Relaxed structures from a DFT study of atomic H adsorbed on Mo(110) precovered with 7.1 SiCl per nm²

They can include metastable forms and reference structures, such as a clean host or a free molecule. Learned potentials proposed many of the starting structures, and made any amorphous part.

A slab (Cl8HMo64Si8), relaxed in rev-vdW-DF2 with the first 32 atoms held:
81
Lattice="10.9074 0 0 -3.6358 10.2836 0 0 0 25" pbc="T T F"
Mo 0 0 6
Mo 2.727 0 6
Mo 5.454 0 6
Mo 8.181 0 6
Mo -0.909 2.571 6
Mo 1.818 2.571 6
Mo 4.545 2.571 6
Mo 7.272 2.571 6
Mo -1.818 5.142 6
Mo 0.909 5.142 6
Mo 3.636 5.142 6
Mo 6.363 5.142 6
Mo -2.727 7.713 6
Mo 0 7.713 6
Mo 2.727 7.713 6
Mo 5.454 7.713 6
Mo 0.909 1.285 8.226
Mo 3.636 1.285 8.226
Mo 6.363 1.285 8.226
Mo 9.089 1.285 8.226
Mo 0 3.856 8.226
Mo 2.727 3.856 8.226
Mo 5.454 3.856 8.226
Mo 8.181 3.856 8.226
Mo -0.909 6.427 8.226
Mo 1.818 6.427 8.226
Mo 4.545 6.427 8.226
Mo 7.272 6.427 8.226
Mo -1.818 8.998 8.226
Mo 0.909 8.998 8.226
Mo 3.636 8.998 8.226
Mo 6.363 8.998 8.226
Mo 0.013 0.015 10.438
Mo 5.465 0.015 10.436
Mo 4.53 2.562 10.437
Mo 9.984 2.555 10.439
Mo 0.916 5.152 10.429
Mo 6.373 5.15 10.436
Mo -0.016 7.698 10.441
Mo 5.444 7.695 10.444
Mo 1.825 2.595 10.465
Mo 7.277 2.59 10.466
Mo 3.628 5.128 10.474
Mo 9.084 5.119 10.462
Mo -2.722 7.732 10.47
Mo 2.732 7.734 10.473
Mo -0.919 10.265 10.463
Mo 4.536 10.258 10.474
Mo 0.003 3.861 12.639
Mo 0.89 9.019 12.639
Mo 6.363 9 12.645
Mo 0.948 1.296 12.659
Mo 3.595 1.282 12.661
Mo 6.387 1.3 12.66
Mo 9.045 1.27 12.668
Mo 8.192 3.842 12.712
Mo 2.733 3.85 12.699
Mo 5.462 3.863 12.655
Mo -0.94 6.421 12.662
Mo 1.825 6.438 12.684
Mo 4.524 6.421 12.677
Mo 7.33 6.412 12.658
Mo -1.824 9.003 12.709
Mo 3.631 9.03 12.708
H 3.218 7.234 13.777
Si -0.924 2.623 14.528
Si 4.48 2.646 14.529
Si 0.923 5.081 14.532
Si 5.768 7.614 14.525
Si -0.068 7.801 14.524
Si 1.835 10.241 14.524
Si 7.261 10.266 14.527
Si 6.497 5.033 14.553
Cl 1.32 4.978 16.547
Cl 5.135 7.767 16.48
Cl -3.268 10.084 16.544
Cl 2.252 10.077 16.535
Cl 4.131 2.746 16.555
Cl 9.661 2.76 16.555
Cl 6.827 4.82 16.575
Cl -0.397 7.917 16.552

A slab (Cl8HMo64Si8), relaxed in rev-vdW-DF2 with the first 32 atoms held:
81
Lattice="10.9074 0 0 -3.6358 10.2836 0 0 0 25" pbc="T T F"
Mo 0 0 6
Mo 2.727 0 6
Mo 5.454 0 6
Mo 8.181 0 6
Mo -0.909 2.571 6
Mo 1.818 2.571 6
Mo 4.545 2.571 6
Mo 7.272 2.571 6
Mo -1.818 5.142 6
Mo 0.909 5.142 6
Mo 3.636 5.142 6
Mo 6.363 5.142 6
Mo -2.727 7.713 6
Mo 0 7.713 6
Mo 2.727 7.713 6
Mo 5.454 7.713 6
Mo 0.909 1.285 8.226
Mo 3.636 1.285 8.226
Mo 6.363 1.285 8.226
Mo 9.089 1.285 8.226
Mo 0 3.856 8.226
Mo 2.727 3.856 8.226
Mo 5.454 3.856 8.226
Mo 8.181 3.856 8.226
Mo -0.909 6.427 8.226
Mo 1.818 6.427 8.226
Mo 4.545 6.427 8.226
Mo 7.272 6.427 8.226
Mo -1.818 8.998 8.226
Mo 0.909 8.998 8.226
Mo 3.636 8.998 8.226
Mo 6.363 8.998 8.226
Mo 8.175 0.006 10.423
Mo -0.91 2.571 10.43
Mo 4.539 2.57 10.422
Mo 0.906 5.143 10.427
Mo 6.369 5.144 10.435
Mo -2.729 7.717 10.435
Mo 2.736 7.706 10.424
Mo -0.904 10.277 10.422
Mo 0.001 0.006 10.474
Mo 5.456 0 10.48
Mo 1.819 2.569 10.478
Mo 7.271 2.576 10.486
Mo 3.635 5.135 10.473
Mo 9.084 5.142 10.494
Mo 0.006 7.709 10.473
Mo 5.457 7.712 10.478
Mo 0.924 1.27 12.679
Mo 3.632 1.275 12.656
Mo 6.346 1.297 12.692
Mo 9.085 1.298 12.663
Mo 0.018 3.839 12.66
Mo 5.445 3.843 12.659
Mo 8.168 3.837 12.72
Mo 2.715 3.856 12.686
Mo 1.837 6.416 12.665
Mo 4.566 6.419 12.693
Mo 7.278 6.446 12.715
Mo -0.876 6.452 12.692
Mo -1.811 9.003 12.652
Mo 0.93 8.966 12.675
Mo 3.629 9.001 12.666
Mo 6.322 9.025 12.672
H 8.646 5.484 13.651
Si 7.958 0.158 14.518
Si -0.669 2.401 14.519
Si 4.333 2.681 14.516
Si 6.262 5.132 14.536
Si 0.724 5.274 14.516
Si 3.014 7.516 14.525
Si 7.854 8.066 14.529
Si -0.632 10.081 14.511
Cl 7.656 0.393 16.538
Cl -0.303 2.14 16.526
Cl 3.985 2.896 16.532
Cl 6.667 4.96 16.544
Cl 0.363 5.505 16.528
Cl 7.544 8.28 16.548
Cl -0.284 9.819 16.521
Cl 3.249 7.345 16.56

A slab (Cl8HMo64Si8), relaxed in rev-vdW-DF2 with the first 32 atoms held:
81
Lattice="10.9074 0 0 -3.6358 10.2836 0 0 0 25" pbc="T T F"
Mo 0 0 6
Mo 2.727 0 6
Mo 5.454 0 6
Mo 8.181 0 6
Mo -0.909 2.571 6
Mo 1.818 2.571 6
Mo 4.545 2.571 6
Mo 7.272 2.571 6
Mo -1.818 5.142 6
Mo 0.909 5.142 6
Mo 3.636 5.142 6
Mo 6.363 5.142 6
Mo -2.727 7.713 6
Mo 0 7.713 6
Mo 2.727 7.713 6
Mo 5.454 7.713 6
Mo 0.909 1.285 8.226
Mo 3.636 1.285 8.226
Mo 6.363 1.285 8.226
Mo 9.089 1.285 8.226
Mo 0 3.856 8.226
Mo 2.727 3.856 8.226
Mo 5.454 3.856 8.226
Mo 8.181 3.856 8.226
Mo -0.909 6.427 8.226
Mo 1.818 6.427 8.226
Mo 4.545 6.427 8.226
Mo 7.272 6.427 8.226
Mo -1.818 8.998 8.226
Mo 0.909 8.998 8.226
Mo 3.636 8.998 8.226
Mo 6.363 8.998 8.226
Mo 2.721 0.002 10.426
Mo -0.904 2.586 10.432
Mo 1.815 2.551 10.446
Mo 4.549 2.563 10.427
Mo 0.925 5.134 10.422
Mo 2.735 7.697 10.446
Mo 8.173 7.721 10.417
Mo 4.55 10.282 10.413
Mo 7.276 2.581 10.489
Mo 3.64 5.132 10.495
Mo 9.079 5.148 10.47
Mo 6.35 5.152 10.45
Mo 0.001 7.719 10.477
Mo 5.461 7.722 10.479
Mo 1.821 10.274 10.476
Mo 7.264 10.281 10.476
Mo 3.656 1.259 12.649
Mo 0.015 3.896 12.622
Mo -0.934 6.431 12.634
Mo 0.886 1.348 12.686
Mo 6.399 1.267 12.687
Mo 9.093 1.29 12.658
Mo 2.746 3.816 12.657
Mo 5.498 3.814 12.705
Mo 8.196 3.859 12.709
Mo 1.749 6.417 12.693
Mo 7.274 6.44 12.676
Mo -1.83 9.02 12.652
Mo 0.889 8.97 12.686
Mo 3.633 8.987 12.658
Mo 6.369 9.003 12.685
Mo 4.544 6.435 12.757
H 0.332 5.519 13.76
Si 2.429 0.224 14.51
Si 4.821 2.289 14.535
Si -0.895 2.618 14.488
Si -2.467 7.58 14.513
Si 4.677 10.193 14.511
Si 3.198 5.329 14.575
Si 6.226 5.29 14.558
Si 2.539 7.881 14.553
Cl 2.155 0.443 16.534
Cl 5.208 1.985 16.53
Cl -0.919 2.92 16.523
Cl -2.054 7.383 16.514
Cl 2.015 8.25 16.516
Cl 4.97 10.002 16.537
Cl 2.884 4.844 16.558
Cl 6.331 5.23 16.606
